Relaxed surfaces of GdFeB4 (Pbam)

Miller indices refer to the conventional cell with roughly a = 5.9 Å, b = 11.5 Å, c = 3.4 Å. A slab's termination, or an adsorbate's site, needn't be the most stable one. Unless it was free, the lattice is the bulk crystal's, which may come from another functional.

A (211) slab with H added as an adsorbate (B64Fe16Gd16H, net moment 98.4 μB), relaxed in RPBE with the first 48 atoms held:
97
Lattice="9.1095 0 0 2.6063 11.7476 0 0 0 23.1853" pbc="T T F"
B 8.012 5.793 6.621
Gd 7.001 1.182 6.701
B 4.282 1.509 6.708
B 3.898 5.766 6.734
Gd 10.592 6.98 6.682
B 7.845 7.444 6.65
B 7.128 11.635 6.661
B 0.212 0.001 6.764
Fe 6.051 6.316 6.843
Fe 2.486 0.404 6.879
B 8.823 3.13 6.996
B 3.255 8.867 6.968
Gd 2.502 3.445 7.129
Gd 6.063 9.302 7.12
B 0.507 1.571 7.285
B 4.078 7.367 7.273
B 3.666 10.455 7.339
B 4.866 4.54 7.359
B 9.153 4.735 7.401
Fe 10.652 10.006 7.379
Fe 7.052 4.14 7.502
B 8.684 8.793 7.493
B 8.354 10.588 7.458
B 5.105 2.852 7.553
B 1.719 1.21 8.67
B 5.584 5.401 8.728
B 5.29 7.156 8.669
B 4.647 11.147 8.684
B 1.21 5.269 8.772
B 9.326 11.281 8.76
B 6.289 2.674 8.932
Fe 3.409 5.888 8.896
B 9.871 8.493 8.857
Fe 11.549 11.738 8.938
Gd 4.424 0.73 9.145
Gd 7.991 6.596 9.106
B 7.053 1.065 9.512
Gd 8.963 2.981 9.521
B 10.634 6.885 9.463
Gd 3.429 8.863 9.513
Fe 7.964 9.578 9.519
Fe 4.396 3.693 9.599
B 6.597 4.326 9.643
B 10.177 10.069 9.603
B 2.197 4.168 9.689
B 2.507 2.461 9.799
B 6.079 8.413 9.786
B 5.77 10.178 9.764
B 8.22 0.738 10.896
B 2.685 6.695 10.885
B 11.135 10.721 10.921
B 7.701 4.828 11.033
B 2.989 4.99 10.99
Fe 9.898 5.479 11.074
B 6.726 10.829 11.079
Gd 1.759 0.292 11.174
B 3.667 2.262 11.216
Gd 5.333 6.175 11.16
B 7.242 8.087 11.173
Fe 8.941 11.322 11.16
Gd 9.873 8.418 11.539
Gd 6.307 2.556 11.578
B 8.007 6.479 11.748
Fe 5.353 9.159 11.745
B 4.432 0.654 11.82
Fe 1.809 3.266 11.839
B 8.707 3.748 11.946
B 3.966 3.884 11.917
B 7.575 9.618 11.926
B 8.998 1.994 12.02
B 3.471 7.947 12.011
B 3.148 9.756 12.002
B 9.197 6.287 13.13
B 5.62 0.346 13.185
Fe 7.246 5.006 13.17
B 8.553 10.306 13.222
B 5.137 4.419 13.288
B 9.46 4.587 13.261
Fe 6.252 10.897 13.302
B 1.106 1.787 13.386
B 4.682 7.582 13.396
B 4.13 10.445 13.356
Gd 2.687 5.725 13.537
Gd 10.843 11.594 13.568
B 1.922 0.288 13.715
B 5.47 6.023 13.682
Fe 8.221 2.836 13.848
Fe 2.71 8.751 13.801
B 4.979 9.15 13.924
B 6.447 1.7 14.029
Gd 3.726 2.146 13.965
B 1.305 3.387 13.998
B 10.013 7.634 13.975
Gd 7.299 7.97 13.982
B 9.781 9.255 14.019
B 6.27 3.354 14.062
H 2.116 3.657 14.932
